Relaxed surfaces of AsMn3AgTe2 (Imm2)

Miller indices refer to the conventional cell with roughly a = 4.3 Å, b = 4.3 Å, c = 18.5 Å. A slab's termination, or an adsorbate's site, needn't be the most stable one. Unless it was free, the lattice is the bulk crystal's, which may come from another functional.

A (001) slab (2 Ag, 2 As, 6 Mn and 4 Te atoms), relaxed in r2SCAN+rVV10 with the first 6 atoms held:
14
Lattice="4.3411 0 0 0 4.3185 0 0 0 29.9137" pbc="T T F"
Mn 0 0 11.963
Mn 2.171 2.159 11.974
Te 2.171 0 13.599
Te 0 2.159 16.315
Ag 0 0 18.027
Mn 2.171 2.159 17.968
Te 2.171 0 7.194
Mn 0 0 8.84
Ag 2.171 2.159 8.911
As 0 2.159 10.58
As 2.171 0 19.7
Mn 0 0 21.093
Mn 2.171 2.159 21.081
Te 0 2.159 22.725

A (010) slab (6 Ag, 6 As, 18 Mn and 12 Te atoms), relaxed in r2SCAN+rVV10 with the first 14 atoms held:
42
Lattice="4.3411 0 0 0 18.2291 0 0 0 25.1963" pbc="T T F"
As 0 0.077 11.519
Mn 2.171 1.476 11.519
Te 0 5.816 11.519
Mn 2.171 7.47 11.519
Mn 2.171 10.579 11.519
Te 0 12.215 11.519
Ag 2.171 16.643 11.519
Mn 0 1.465 13.678
Te 2.171 3.101 13.678
Ag 0 7.529 13.678
As 2.171 9.191 13.678
Mn 0 10.591 13.678
Te 2.171 14.931 13.678
Mn 0 16.585 13.678
Te 0 6.622 6.295
Te 0 11.861 7.034
As 0 0.08 7.283
Mn 2.171 1.324 7.42
Mn 2.171 10.46 7.43
Ag 2.171 16.772 7.457
Mn 2.171 7.43 7.612
Ag 0 5.928 8.869
Mn 0 1.491 9.367
Te 2.171 3.17 9.355
Mn 0 10.496 9.376
Te 2.171 14.859 9.359
Mn 0 16.577 9.382
As 2.171 9.096 9.526
As 0 18.21 15.671
Mn 2.171 1.381 15.82
Te 0 5.744 15.837
Mn 2.171 7.462 15.814
Mn 2.171 10.605 15.83
Te 0 12.285 15.842
Ag 2.171 15.042 16.327
Mn 0 16.545 17.584
Ag 0 7.657 17.74
Mn 0 1.345 17.766
Mn 0 10.439 17.777
As 2.171 9.195 17.914
Te 2.171 2.746 18.163
Te 2.171 15.736 18.901

A (105) slab (8 Ag, 8 As, 24 Mn and 16 Te atoms), relaxed in r2SCAN+rVV10 with the first 20 atoms held:
56
Lattice="4.3185 0 0 0 28.3449 0 0 0 25.1565" pbc="T T F"
Mn 2.159 0.713 10.986
Mn 0 14.885 10.986
As 2.159 3.275 11.31
As 0 17.447 11.31
Ag 2.159 6.006 11.433
Ag 0 20.179 11.433
Te 2.159 13.84 12.23
Te 0 28.013 12.23
Mn 0 2.382 12.373
Mn 2.159 16.555 12.373
Mn 0 7.706 12.784
Mn 2.159 21.879 12.784
Te 0 10.432 12.913
Te 2.159 24.604 12.913
Mn 2.159 4.037 13.778
Mn 0 18.209 13.778
As 2.159 6.599 14.102
As 0 20.772 14.102
Ag 2.159 9.331 14.225
Ag 0 23.503 14.225
Te 0 4.034 7.397
Te 2.159 18.207 7.397
Mn 0 1.538 8.276
Mn 2.159 15.71 8.276
As 2.159 0.148 8.544
As 0 14.32 8.544
Ag 2.159 5.335 8.566
Ag 0 19.508 8.566
Te 2.159 10.711 9.134
Te 0 24.884 9.134
Mn 2.159 13.309 9.492
Mn 0 27.481 9.492
Mn 0 4.357 10.132
Te 0 7.194 10.102
Mn 2.159 18.529 10.132
Te 2.159 21.366 10.102
Mn 0 11.618 10.402
Mn 2.159 25.791 10.402
Te 0 3.002 15.032
Te 2.159 17.174 15.032
Mn 0 5.703 15.145
Mn 2.159 19.875 15.145
Mn 0 11.243 15.55
Mn 2.159 25.416 15.55
Te 0 13.9 15.798
Te 2.159 28.072 15.798
Mn 2.159 7.408 16.549
Mn 0 21.58 16.549
Ag 2.159 12.626 16.682
Ag 0 26.798 16.682
As 2.159 9.996 16.841
As 0 24.168 16.841
Mn 0 8.999 17.413
Mn 2.159 23.172 17.413
Te 0 6.345 17.797
Te 2.159 20.518 17.797

A (015) slab (8 Ag, 8 As, 24 Mn and 16 Te atoms), relaxed in r2SCAN+rVV10 with the first 20 atoms held:
56
Lattice="4.3411 0 0 0 28.2585 0 0 0 25.0972" pbc="T T F"
Mn 2.171 11.774 10.924
Mn 0 25.903 10.924
Mn 2.171 6.469 11.334
As 2.171 9.229 11.256
Mn 0 20.598 11.334
As 0 23.358 11.256
Te 0 12.83 12.174
Te 2.171 26.959 12.174
Mn 0 10.132 12.326
Mn 2.171 24.261 12.326
Ag 0 4.857 12.772
Ag 2.171 18.986 12.772
Te 0 2.102 12.856
Te 2.171 16.231 12.856
Mn 2.171 8.474 13.71
Mn 0 22.604 13.71
As 2.171 5.929 14.042
As 0 20.059 14.042
Mn 2.171 3.169 14.12
Mn 0 17.298 14.12
Te 0 8.695 7.161
Te 2.171 22.824 7.161
Ag 0 11.345 7.674
Ag 2.171 25.474 7.674
Mn 0 0.83 8.29
Mn 2.171 14.959 8.29
Mn 2.171 9.681 8.528
As 2.171 12.478 8.521
Mn 0 23.81 8.528
As 0 26.607 8.521
Te 2.171 2.049 9.068
Te 0 16.178 9.068
Mn 0 13.532 9.547
Mn 2.171 27.662 9.547
Ag 0 8.163 9.911
Ag 2.171 22.292 9.911
Te 0 5.403 10.071
Te 2.171 19.532 10.071
Ag 0 0.102 14.602
Ag 2.171 14.231 14.602
Te 0 9.545 14.96
Te 2.171 23.675 14.96
Mn 0 6.845 15.103
Mn 2.171 20.974 15.103
Mn 2.171 5.198 16.492
Mn 0 19.327 16.492
Mn 2.171 0.132 16.625
Mn 0 14.261 16.625
As 2.171 2.679 16.658
As 0 16.809 16.658
Te 2.171 12.703 16.774
Te 0 26.833 16.774
Mn 0 3.565 17.389
Mn 2.171 17.694 17.389
Te 0 6.249 17.749
Te 2.171 20.378 17.749
